Relaxed structures from a DFT study of interstitial N at the (211) twin boundary in C11b MoSi2

They can include metastable forms and reference structures, such as a clean host or a free molecule. Learned potentials proposed many of the starting structures, and made any amorphous part.

A periodic cell (Mo54NSi108), relaxed in r2SCAN with the first 27 atoms held:
163
Lattice="9.3072 3.9741 0 -2.8638 7.9482 0 0 0 25.7905" pbc="T T T"
Si 2.416 1.408 0
Mo 4.375 2.888 0
Si -0.39 4.099 0
Si 6.769 4.099 0
Si 4.564 5.382 0
Mo -0.637 6.862 0
Mo 6.523 6.862 0
Si 1.757 8.073 0
Si 6.712 9.357 0
Si 1.405 5.664 1.226
Si 8.564 5.664 1.226
Si 3.553 9.638 1.226
Mo 1.447 3.079 1.564
Mo 3.594 7.053 1.564
Mo 5.742 11.027 1.564
Si 3.587 4.451 1.991
Si -1.425 8.425 1.991
Si 5.735 8.425 1.991
Si 3.587 4.451 23.8
Si -1.425 8.425 23.8
Si 5.735 8.425 23.8
Mo 1.447 3.079 24.226
Mo 3.594 7.053 24.226
Mo 5.742 11.027 24.226
Si 1.405 5.664 24.564
Si 8.564 5.664 24.564
Si 3.553 9.638 24.564
Si 3.617 1.922 2.441
Si -1.394 5.896 2.442
Si 5.766 5.896 2.439
Mo 5.724 3.327 2.933
Mo 0.712 7.3 2.936
Mo 7.871 7.3 2.936
Si 0.696 4.719 3.422
Si 7.857 4.719 3.42
Si 2.844 8.692 3.419
Si 0.728 2.19 3.845
Si 2.876 6.163 3.842
Si 5.025 10.138 3.842
Mo 2.871 3.585 4.32
Mo -2.142 7.559 4.322
Mo 5.021 7.56 4.322
Si 5.015 4.999 4.816
Si -0.001 8.972 4.824
Si 7.162 8.972 4.824
Si 5.028 2.459 5.24
Si 0.013 6.432 5.249
Si 7.176 6.433 5.247
Mo 0.006 3.853 5.739
Mo 7.171 3.853 5.737
Mo 2.159 7.826 5.735
Si 0.006 1.276 6.21
Si 2.155 5.248 6.205
Si 4.307 9.223 6.202
Si 2.151 2.724 6.682
Si 4.307 6.69 6.67
Si 6.457 10.665 6.676
Mo 4.31 4.115 7.117
Mo -0.713 8.085 7.13
Mo 6.455 8.088 7.138
Si -0.708 5.507 7.646
Si 6.45 5.507 7.629
Si 1.439 9.488 7.607
Si -0.697 2.973 8.07
Si 6.461 2.965 8.052
Si 1.445 6.937 8.058
Mo 1.443 4.371 8.541
Mo 3.596 8.353 8.539
Mo 8.597 4.373 8.551
Si 1.425 1.805 9.038
Si 3.574 5.766 9.026
Si 5.734 9.749 9.042
Si 3.617 3.241 9.423
Si -1.385 7.21 9.484
Si 5.759 7.214 9.458
Mo 5.742 4.635 9.927
Mo 0.749 8.641 9.867
Mo -1.41 4.639 9.954
Si 7.84 6.039 10.436
Si 2.833 10.015 10.44
Si 0.681 6.115 10.536
Si 2.876 7.48 10.845
Si 0.699 3.526 10.916
Si 7.854 3.495 10.882
Mo 0.665 0.906 11.305
Mo 2.883 4.846 11.303
Mo 4.993 8.833 11.317
Si 2.934 2.306 11.611
Si -2.213 6.227 11.684
Si 5.059 6.25 11.653
N 0.36 6.746 12.292
Si -0.292 2.505 12.902
Si 4.684 3.83 12.891
Mo 7.051 5.038 12.899
Si 2.018 6.535 12.858
Si 6.81 7.766 12.919
Si -0.379 8.192 12.906
Mo 2.141 9.089 12.894
Si 4.058 10.508 12.899
Mo -0.211 4.929 13.009
Si -2.164 6.229 14.147
Si 5.043 6.239 14.136
Si 2.937 2.339 14.158
Mo 0.683 0.861 14.493
Mo 2.85 4.851 14.473
Mo 4.991 8.822 14.478
Si 0.685 3.458 14.893
Si 7.859 3.473 14.909
Si 2.838 7.46 14.889
Si 2.822 9.987 15.344
Si 0.667 5.986 15.369
Si 7.82 6.006 15.362
Mo 0.711 8.572 15.835
Mo -1.448 4.601 15.883
Mo 5.723 4.612 15.864
Si -1.418 7.178 16.331
Si 5.735 7.189 16.334
Si 3.599 3.216 16.352
Si 1.414 1.767 16.758
Si 3.559 5.75 16.751
Si 5.712 9.719 16.761
Mo 1.427 4.348 17.244
Mo 8.581 4.348 17.25
Mo 3.564 8.327 17.239
Si -0.718 2.939 17.735
Si 6.44 2.941 17.736
Si 1.427 6.915 17.73
Si -0.731 5.479 18.167
Si 6.428 5.483 18.163
Si 1.415 9.452 18.159
Mo 4.285 4.088 18.661
Mo -0.723 8.062 18.658
Mo 6.429 8.061 18.667
Si 2.143 2.692 19.123
Si 4.288 6.668 19.12
Si 6.437 10.641 19.122
Si -0.008 1.253 19.586
Si 2.139 5.228 19.584
Si 4.287 9.202 19.584
Mo 2.144 7.808 20.049
Mo -0.003 3.834 20.051
Mo 7.155 3.833 20.052
Si 5.014 2.441 20.545
Si 0.003 6.415 20.547
Si 7.162 6.415 20.546
Si 5.002 4.982 20.971
Si -0.01 8.956 20.97
Si 7.149 8.956 20.971
Mo 2.861 3.572 21.468
Mo -2.15 7.546 21.468
Mo 5.008 7.546 21.469
Si 0.721 2.178 21.95
Si 2.868 6.153 21.949
Si 5.016 10.126 21.949
Si 0.69 4.709 22.371
Si 7.849 4.708 22.371
Si 2.837 8.683 22.371
Mo 5.717 3.317 22.851
Mo 0.706 7.291 22.851
Mo 7.865 7.291 22.852
Si 3.614 1.916 23.351
Si -1.398 5.89 23.351
Si 5.761 5.89 23.351

A slab (Mo54NSi108), relaxed in r2SCAN with the first 27 atoms held:
163
Lattice="9.3072 3.9741 0 -2.8638 7.9482 0 0 0 37.88" pbc="T T F"
Si 3.594 4.459 16.245
Si -1.418 8.433 16.245
Si 5.742 8.433 16.245
Mo 1.453 3.088 16.674
Mo 3.601 7.062 16.674
Mo 5.749 11.036 16.674
Si 1.408 5.668 17.004
Si 8.568 5.668 17.004
Si 3.556 9.642 17.004
Si 2.414 1.414 18.241
Mo 4.373 2.893 18.238
Si -0.395 4.103 18.222
Si 6.764 4.103 18.222
Si 4.562 5.388 18.241
Mo -0.639 6.867 18.238
Mo 6.521 6.867 18.238
Si 1.752 8.077 18.222
Si 6.71 9.362 18.241
Si 1.387 5.667 19.472
Si 8.547 5.667 19.472
Si 3.535 9.641 19.472
Mo 1.431 3.083 19.799
Mo 3.579 7.056 19.799
Mo 5.727 11.031 19.799
Si 3.576 4.454 20.228
Si -1.435 8.428 20.228
Si 5.724 8.428 20.228
N -0.231 8.856 6.237
Si 2.872 2.583 6.259
Si 4.88 6.323 6.504
Si 6.937 10.242 6.528
Mo 0.78 0.813 7.019
Mo 2.858 4.873 6.969
Mo 4.972 8.792 6.976
Si 0.671 3.5 7.37
Si 7.839 3.518 7.354
Si 2.843 7.459 7.413
Si 0.736 5.957 7.795
Si 7.908 5.976 7.787
Si 2.912 9.961 7.831
Mo 0.686 8.605 8.214
Mo -1.427 4.626 8.32
Mo 5.734 4.638 8.316
Si 3.602 3.227 8.665
Si -1.439 7.152 8.744
Si 5.761 7.192 8.682
Si 1.416 1.805 9.234
Si 3.577 5.774 9.214
Si 5.712 9.739 9.205
Mo 1.437 4.364 9.704
Mo 8.597 4.364 9.722
Mo 3.563 8.344 9.72
Si 1.427 6.941 10.129
Si -0.718 2.96 10.152
Si 6.444 2.965 10.15
Si -0.711 5.495 10.595
Si 6.444 5.507 10.587
Si 1.432 9.486 10.581
Mo 4.298 4.107 11.085
Mo -0.697 8.086 11.074
Mo 6.447 8.083 11.093
Si 2.161 2.714 11.559
Si 4.306 6.685 11.56
Si 6.453 10.655 11.562
Si 0.006 1.279 12.028
Si 2.154 5.253 12.023
Si 4.3 9.227 12.029
Mo 0.009 3.852 12.499
Mo 7.166 3.852 12.499
Mo 2.151 7.825 12.495
Si 5.027 2.457 12.98
Si 0.018 6.43 12.984
Si 7.174 6.431 12.982
Si 5.013 4.996 13.4
Si 0.003 8.971 13.402
Si 7.161 8.97 13.403
Mo 2.874 3.588 13.907
Mo -2.135 7.562 13.906
Mo 5.022 7.561 13.91
Si 0.732 2.192 14.392
Si 2.879 6.168 14.39
Si 5.028 10.141 14.391
Si 0.699 4.722 14.808
Si 7.858 4.722 14.808
Si 2.845 8.696 14.806
Mo 5.724 3.329 15.299
Mo 0.713 7.304 15.3
Mo 7.874 7.304 15.3
Si 3.619 1.927 15.79
Si -1.392 5.901 15.79
Si 5.767 5.901 15.79
Si 3.602 1.923 20.686
Si -1.41 5.898 20.686
Si 5.75 5.897 20.686
Mo 5.707 3.325 21.182
Mo 0.696 7.299 21.182
Mo 7.855 7.299 21.182
Si 0.68 4.717 21.666
Si 7.839 4.716 21.666
Si 2.828 8.69 21.666
Si 0.713 2.186 22.085
Si 2.861 6.16 22.085
Si 5.008 10.134 22.085
Mo 2.853 3.582 22.562
Mo -2.159 7.556 22.562
Mo 5 7.556 22.562
Si 4.992 4.995 23.072
Si -0.02 8.969 23.072
Si 7.14 8.969 23.072
Si 5.009 2.453 23.489
Si -0.002 6.427 23.489
Si 7.157 6.427 23.489
Mo -0.009 3.848 23.986
Mo 7.15 3.848 23.986
Mo 2.139 7.822 23.986
Si -0.012 1.27 24.459
Si 2.136 5.244 24.459
Si 4.284 9.218 24.459
Si 2.135 2.707 24.926
Si 4.283 6.681 24.926
Si 6.431 10.655 24.926
Mo 4.28 4.104 25.375
Mo -0.731 8.078 25.375
Mo 6.428 8.078 25.375
Si -0.726 5.504 25.856
Si 6.433 5.504 25.856
Si 1.422 9.478 25.856
Si -0.725 2.959 26.327
Si 6.434 2.959 26.327
Si 1.422 6.933 26.327
Mo 1.423 4.36 26.794
Mo 8.583 4.36 26.794
Mo 3.571 8.334 26.794
Si 1.41 1.784 27.301
Si 3.558 5.758 27.301
Si 5.706 9.732 27.301
Si 3.563 3.217 27.734
Si -1.449 7.191 27.734
Si 5.71 7.191 27.734
Mo -1.454 4.617 28.161
Mo 5.706 4.617 28.161
Mo 0.694 8.591 28.161
Si 0.687 6.024 28.678
Si 7.846 6.024 28.678
Si 2.835 9.998 28.678
Si 0.72 3.471 29.203
Si 7.88 3.471 29.203
Si 2.868 7.446 29.203
Mo 0.697 0.913 29.584
Mo 2.844 4.887 29.584
Mo 4.992 8.861 29.584
Si 2.868 2.253 30.056
Si -2.144 6.228 30.056
Si 5.016 6.228 30.056
Si 4.951 3.743 30.501
Si -0.061 7.717 30.501
Si 7.099 7.717 30.501
Mo -0.049 5.077 30.896
Mo 7.11 5.077 30.896
Mo 2.099 9.051 30.896
Si -0.203 2.609 31.382
Si 1.945 6.583 31.382
Si 4.093 10.557 31.382

A slab (Mo54NSi108), relaxed in r2SCAN with the first 27 atoms held:
163
Lattice="9.3072 3.9741 0 -2.8638 7.9482 0 0 0 37.88" pbc="T T F"
Si 3.594 4.459 16.245
Si -1.418 8.433 16.245
Si 5.742 8.433 16.245
Mo 1.453 3.088 16.674
Mo 3.601 7.062 16.674
Mo 5.749 11.036 16.674
Si 1.408 5.668 17.004
Si 8.568 5.668 17.004
Si 3.556 9.642 17.004
Si 2.414 1.414 18.241
Mo 4.373 2.893 18.238
Si -0.395 4.103 18.222
Si 6.764 4.103 18.222
Si 4.562 5.388 18.241
Mo -0.639 6.867 18.238
Mo 6.521 6.867 18.238
Si 1.752 8.077 18.222
Si 6.71 9.362 18.241
Si 1.387 5.667 19.472
Si 8.547 5.667 19.472
Si 3.535 9.641 19.472
Mo 1.431 3.083 19.799
Mo 3.579 7.056 19.799
Mo 5.727 11.031 19.799
Si 3.576 4.454 20.228
Si -1.435 8.428 20.228
Si 5.724 8.428 20.228
Si 2.708 2.396 6.473
Si -2.265 6.33 6.49
Si 4.929 6.293 6.482
N 1.57 6.745 6.746
Mo 0.689 0.863 6.963
Mo 2.851 4.862 6.991
Mo 5.023 8.81 6.966
Si 2.998 7.519 7.317
Si 0.65 3.478 7.355
Si 7.864 3.482 7.388
Si 7.911 5.974 7.826
Si 2.896 9.969 7.791
Si 0.568 5.934 7.884
Mo -1.435 4.634 8.322
Mo 5.747 4.626 8.299
Mo 0.707 8.611 8.317
Si 3.612 3.202 8.68
Si -1.447 7.218 8.709
Si 5.76 7.183 8.682
Si 1.452 1.807 9.187
Si 3.594 5.765 9.213
Si 5.721 9.741 9.203
Mo 1.431 4.374 9.708
Mo 8.596 4.367 9.723
Mo 3.582 8.331 9.694
Si 6.452 2.96 10.148
Si 1.431 6.944 10.14
Si -0.703 2.962 10.155
Si -0.719 5.51 10.603
Si 6.449 5.506 10.589
Si 1.435 9.482 10.584
Mo 4.311 4.11 11.086
Mo -0.707 8.089 11.099
Mo 6.451 8.083 11.092
Si 2.162 2.714 11.555
Si 4.31 6.686 11.556
Si 6.454 10.66 11.56
Si 0.01 1.28 12.028
Si 2.155 5.254 12.016
Si 4.303 9.223 12.021
Mo 0.01 3.855 12.499
Mo 7.167 3.851 12.499
Mo 2.157 7.826 12.493
Si 5.03 2.456 12.98
Si 0.018 6.434 12.982
Si 7.178 6.431 12.981
Si 5.015 4.998 13.401
Si 0.003 8.974 13.402
Si 7.162 8.972 13.402
Mo 2.877 3.589 13.908
Mo -2.137 7.562 13.913
Mo 5.023 7.561 13.909
Si 0.733 2.193 14.391
Si 2.881 6.167 14.388
Si 5.028 10.14 14.39
Si 0.7 4.723 14.807
Si 7.859 4.723 14.807
Si 2.847 8.697 14.806
Mo 5.726 3.33 15.3
Mo 0.715 7.305 15.3
Mo 7.874 7.305 15.301
Si 3.62 1.928 15.789
Si -1.391 5.901 15.789
Si 5.768 5.902 15.788
Si 3.602 1.923 20.686
Si -1.409 5.898 20.686
Si 5.75 5.897 20.686
Mo 5.708 3.325 21.182
Mo 0.696 7.299 21.182
Mo 7.855 7.299 21.182
Si 0.68 4.716 21.666
Si 7.839 4.716 21.666
Si 2.828 8.69 21.666
Si 0.713 2.186 22.085
Si 2.861 6.16 22.085
Si 5.009 10.134 22.085
Mo 2.853 3.582 22.563
Mo -2.159 7.556 22.563
Mo 5.001 7.556 22.563
Si 4.992 4.995 23.072
Si -0.02 8.969 23.072
Si 7.14 8.969 23.072
Si 5.01 2.453 23.489
Si -0.002 6.427 23.489
Si 7.157 6.427 23.489
Mo -0.009 3.848 23.987
Mo 7.151 3.848 23.987
Mo 2.139 7.822 23.987
Si -0.012 1.27 24.459
Si 2.136 5.244 24.459
Si 4.284 9.218 24.459
Si 2.135 2.706 24.926
Si 4.283 6.681 24.926
Si 6.431 10.655 24.926
Mo 4.281 4.104 25.375
Mo -0.731 8.078 25.375
Mo 6.428 8.078 25.375
Si -0.726 5.503 25.856
Si 6.434 5.503 25.856
Si 1.422 9.477 25.856
Si -0.725 2.959 26.327
Si 6.434 2.959 26.327
Si 1.423 6.933 26.327
Mo 1.423 4.359 26.794
Mo 8.583 4.359 26.794
Mo 3.571 8.333 26.794
Si 1.411 1.783 27.301
Si 3.558 5.757 27.301
Si 5.706 9.731 27.301
Si 3.563 3.217 27.734
Si -1.449 7.191 27.734
Si 5.711 7.191 27.734
Mo -1.454 4.617 28.161
Mo 5.706 4.617 28.161
Mo 0.694 8.591 28.161
Si 0.687 6.023 28.678
Si 7.846 6.023 28.678
Si 2.835 9.998 28.678
Si 0.721 3.471 29.203
Si 7.88 3.471 29.203
Si 2.869 7.445 29.203
Mo 0.697 0.913 29.584
Mo 2.845 4.887 29.584
Mo 4.993 8.861 29.584
Si 2.868 2.253 30.057
Si -2.144 6.227 30.057
Si 5.016 6.227 30.057
Si 4.951 3.743 30.501
Si -0.06 7.717 30.501
Si 7.099 7.717 30.501
Mo -0.049 5.077 30.896
Mo 7.111 5.077 30.896
Mo 2.099 9.051 30.896
Si -0.202 2.609 31.382
Si 1.946 6.583 31.382
Si 4.093 10.557 31.382

A slab (Mo54NSi108), relaxed in r2SCAN with the first 27 atoms held:
163
Lattice="9.3072 3.9741 0 -2.8638 7.9482 0 0 0 37.88" pbc="T T F"
Si 3.594 4.459 16.245
Si -1.418 8.433 16.245
Si 5.742 8.433 16.245
Mo 1.453 3.088 16.674
Mo 3.601 7.062 16.674
Mo 5.749 11.036 16.674
Si 1.408 5.668 17.004
Si 8.568 5.668 17.004
Si 3.556 9.642 17.004
Si 2.414 1.414 18.241
Mo 4.373 2.893 18.238
Si -0.395 4.103 18.222
Si 6.764 4.103 18.222
Si 4.562 5.388 18.241
Mo -0.639 6.867 18.238
Mo 6.521 6.867 18.238
Si 1.752 8.077 18.222
Si 6.71 9.362 18.241
Si 1.387 5.667 19.472
Si 8.547 5.667 19.472
Si 3.535 9.641 19.472
Mo 1.431 3.083 19.799
Mo 3.579 7.056 19.799
Mo 5.727 11.031 19.799
Si 3.576 4.454 20.228
Si -1.435 8.428 20.228
Si 5.724 8.428 20.228
N 3.633 6.902 6.172
Si 5.261 6.287 6.418
Si 2.674 2.396 6.484
Si 6.979 10.273 6.509
Mo 0.686 0.859 6.967
Mo 2.871 4.905 6.997
Mo 4.984 8.742 6.95
Si 0.723 3.518 7.374
Si 7.871 3.462 7.391
Si 2.628 7.551 7.403
Si 0.728 5.991 7.843
Si 7.946 5.994 7.843
Si 2.864 9.974 7.797
Mo -1.399 4.642 8.302
Mo 5.757 4.623 8.277
Mo 0.693 8.639 8.338
Si 3.595 3.227 8.671
Si -1.404 7.203 8.675
Si 5.773 7.202 8.7
Si 1.417 1.804 9.209
Si 3.569 5.764 9.227
Si 5.732 9.74 9.184
Mo 1.437 4.372 9.725
Mo 8.588 4.359 9.714
Mo 3.58 8.33 9.684
Si -0.706 2.967 10.158
Si 6.444 2.956 10.152
Si 1.428 6.943 10.163
Si -0.714 5.511 10.586
Si 6.451 5.503 10.586
Si 1.43 9.486 10.591
Mo 4.314 4.116 11.081
Mo -0.713 8.084 11.098
Mo 6.453 8.08 11.08
Si 2.162 2.714 11.558
Si 4.31 6.69 11.552
Si 6.458 10.658 11.557
Si 0.008 1.278 12.027
Si 2.156 5.252 12.03
Si 4.306 9.222 12.02
Mo 7.166 3.847 12.494
Mo 0.006 3.853 12.501
Mo 2.159 7.83 12.495
Si 5.03 2.456 12.985
Si 0.015 6.432 12.984
Si 7.176 6.43 12.98
Si 5.015 4.998 13.399
Si 0.002 8.972 13.401
Si 7.162 8.971 13.401
Mo 2.877 3.59 13.908
Mo -2.138 7.561 13.91
Mo 5.024 7.561 13.907
Si 0.732 2.193 14.39
Si 2.881 6.168 14.391
Si 5.028 10.14 14.39
Si 0.699 4.723 14.809
Si 7.858 4.722 14.808
Si 2.848 8.697 14.808
Mo 5.726 3.33 15.299
Mo 0.715 7.305 15.299
Mo 7.873 7.304 15.3
Si 3.62 1.927 15.791
Si -1.392 5.901 15.79
Si 5.767 5.902 15.789
Si 3.602 1.923 20.686
Si -1.41 5.898 20.686
Si 5.75 5.897 20.686
Mo 5.707 3.325 21.182
Mo 0.696 7.299 21.182
Mo 7.855 7.299 21.182
Si 0.679 4.717 21.666
Si 7.839 4.716 21.666
Si 2.828 8.69 21.666
Si 0.713 2.186 22.085
Si 2.861 6.16 22.085
Si 5.008 10.134 22.085
Mo 2.853 3.582 22.562
Mo -2.159 7.556 22.562
Mo 5 7.556 22.562
Si 4.992 4.995 23.072
Si -0.02 8.969 23.072
Si 7.14 8.969 23.072
Si 5.009 2.453 23.489
Si -0.002 6.427 23.489
Si 7.157 6.427 23.489
Mo -0.009 3.848 23.986
Mo 7.15 3.848 23.986
Mo 2.139 7.822 23.986
Si -0.012 1.27 24.459
Si 2.136 5.244 24.459
Si 4.284 9.218 24.459
Si 2.135 2.707 24.926
Si 4.283 6.681 24.926
Si 6.431 10.655 24.926
Mo 4.28 4.104 25.375
Mo -0.731 8.078 25.375
Mo 6.428 8.078 25.375
Si -0.726 5.504 25.856
Si 6.433 5.504 25.855
Si 1.422 9.478 25.855
Si -0.726 2.959 26.327
Si 6.434 2.959 26.327
Si 1.422 6.933 26.327
Mo 1.423 4.36 26.794
Mo 8.582 4.36 26.794
Mo 3.571 8.334 26.794
Si 1.41 1.784 27.301
Si 3.558 5.758 27.301
Si 5.706 9.732 27.301
Si 3.562 3.217 27.733
Si -1.449 7.191 27.733
Si 5.71 7.191 27.733
Mo -1.454 4.617 28.161
Mo 5.705 4.617 28.161
Mo 0.694 8.591 28.161
Si 0.687 6.024 28.678
Si 7.846 6.024 28.678
Si 2.834 9.998 28.678
Si 0.72 3.471 29.203
Si 7.88 3.471 29.203
Si 2.868 7.446 29.203
Mo 0.696 0.913 29.583
Mo 2.844 4.887 29.583
Mo 4.992 8.861 29.583
Si 2.868 2.254 30.056
Si -2.144 6.228 30.056
Si 5.015 6.228 30.056
Si 4.951 3.744 30.501
Si -0.061 7.718 30.501
Si 7.099 7.718 30.501
Mo -0.049 5.077 30.896
Mo 7.11 5.077 30.896
Mo 2.098 9.051 30.896
Si -0.203 2.609 31.382
Si 1.945 6.583 31.382
Si 4.093 10.557 31.382

A slab (Mo54NSi108), relaxed in r2SCAN with the first 27 atoms held:
163
Lattice="9.3072 3.9741 0 -2.8638 7.9482 0 0 0 37.88" pbc="T T F"
Si 3.594 4.459 16.245
Si -1.418 8.433 16.245
Si 5.742 8.433 16.245
Mo 1.453 3.088 16.674
Mo 3.601 7.062 16.674
Mo 5.749 11.036 16.674
Si 1.408 5.668 17.004
Si 8.568 5.668 17.004
Si 3.556 9.642 17.004
Si 2.414 1.414 18.241
Mo 4.373 2.893 18.238
Si -0.395 4.103 18.222
Si 6.764 4.103 18.222
Si 4.562 5.388 18.241
Mo -0.639 6.867 18.238
Mo 6.521 6.867 18.238
Si 1.752 8.077 18.222
Si 6.71 9.362 18.241
Si 1.387 5.667 19.472
Si 8.547 5.667 19.472
Si 3.535 9.641 19.472
Mo 1.431 3.083 19.799
Mo 3.579 7.056 19.799
Mo 5.727 11.031 19.799
Si 3.576 4.454 20.228
Si -1.435 8.428 20.228
Si 5.724 8.428 20.228
Si 2.682 2.358 6.5
Si 4.83 6.332 6.5
Si 6.977 10.306 6.5
Mo 0.689 0.852 6.986
Mo 2.837 4.826 6.986
Mo 4.985 8.8 6.986
Si 0.677 3.492 7.382
Si 7.836 3.492 7.382
Si 2.825 7.466 7.382
Si 0.742 5.976 7.827
Si 7.901 5.976 7.827
Si 2.89 9.95 7.827
Mo -1.43 4.635 8.3
Mo 5.73 4.635 8.3
Mo 0.718 8.609 8.3
Si 3.605 3.22 8.678
Si -1.406 7.194 8.678
Si 5.753 7.194 8.678
Si 1.425 1.798 9.207
Si 3.573 5.772 9.207
Si 5.721 9.746 9.207
Mo 1.433 4.366 9.72
Mo 8.592 4.365 9.72
Mo 3.58 8.34 9.72
Si -0.712 2.965 10.15
Si 6.447 2.965 10.15
Si 1.436 6.939 10.15
Si -0.714 5.507 10.583
Si 6.445 5.507 10.583
Si 1.433 9.481 10.583
Mo 4.307 4.109 11.089
Mo -0.705 8.083 11.089
Mo 6.455 8.084 11.089
Si 2.161 2.71 11.556
Si 4.309 6.684 11.556
Si 6.457 10.658 11.556
Si 0.007 1.279 12.024
Si 2.155 5.253 12.024
Si 4.303 9.227 12.024
Mo 0.008 3.852 12.501
Mo 7.167 3.852 12.501
Mo 2.155 7.826 12.501
Si 5.029 2.456 12.981
Si 0.017 6.43 12.981
Si 7.177 6.43 12.981
Si 5.014 4.998 13.399
Si 0.003 8.972 13.399
Si 7.162 8.972 13.399
Mo 2.875 3.588 13.909
Mo -2.136 7.562 13.909
Mo 5.023 7.562 13.909
Si 0.733 2.192 14.389
Si 2.881 6.167 14.389
Si 5.028 10.141 14.389
Si 0.699 4.723 14.807
Si 7.859 4.723 14.807
Si 2.847 8.697 14.807
Mo 5.726 3.33 15.302
Mo 0.714 7.305 15.302
Mo 7.874 7.304 15.302
Si 3.619 1.927 15.788
Si -1.392 5.901 15.787
Si 5.767 5.901 15.787
Si 3.602 1.924 20.685
Si -1.409 5.898 20.685
Si 5.75 5.898 20.684
Mo 5.707 3.325 21.182
Mo 0.695 7.299 21.182
Mo 7.855 7.299 21.183
Si 0.679 4.716 21.666
Si 7.839 4.716 21.665
Si 2.827 8.69 21.665
Si 0.712 2.186 22.085
Si 2.86 6.16 22.085
Si 5.008 10.134 22.084
Mo 2.852 3.581 22.564
Mo -2.159 7.556 22.564
Mo 5.001 7.556 22.563
Si 4.992 4.995 23.068
Si -0.02 8.968 23.072
Si 7.14 8.969 23.071
Si 5.009 2.453 23.489
Si -0.002 6.428 23.49
Si 7.157 6.427 23.489
Mo -0.009 3.849 23.989
Mo 7.149 3.847 23.984
Mo 2.138 7.822 23.986
Si -0.013 1.27 24.459
Si 2.135 5.245 24.459
Si 4.284 9.217 24.459
Si 2.134 2.705 24.926
Si 4.283 6.682 24.925
Si 6.43 10.656 24.924
Mo 4.28 4.104 25.374
Mo -0.731 8.079 25.381
Mo 6.431 8.078 25.377
Si -0.727 5.504 25.857
Si 6.432 5.502 25.853
Si 1.422 9.474 25.858
Si -0.728 2.958 26.33
Si 6.434 2.959 26.326
Si 1.425 6.938 26.325
Mo 1.42 4.36 26.796
Mo 8.577 4.356 26.788
Mo 3.572 8.334 26.794
Si 1.404 1.785 27.311
Si 3.558 5.762 27.298
Si 5.709 9.734 27.293
Si 3.569 3.219 27.702
Si -1.45 7.192 27.736
Si 5.717 7.184 27.728
Mo -1.449 4.616 28.174
Mo 5.702 4.615 28.164
Mo 0.694 8.6 28.179
Si 0.7 6.02 28.657
Si 7.854 6.011 28.697
Si 2.84 9.999 28.688
Si 0.704 3.476 29.214
Si 7.892 3.487 29.186
Si 2.877 7.459 29.213
Mo 0.697 0.923 29.579
Mo 2.839 4.898 29.58
Mo 5.012 8.857 29.563
Si 2.862 2.341 30.053
Si -2.163 6.23 30.068
Si 5.014 6.224 30.059
Si 4.929 3.748 30.491
Si -0.076 7.625 30.522
Si 7.079 7.729 30.511
Mo 7.087 5.045 30.928
Mo -0.051 5.095 30.909
Mo 2.044 9.066 30.907
Si 4.11 10.495 31.315
N 2.62 1.197 31.398
Si -0.298 2.613 31.424
Si 1.989 6.559 31.384
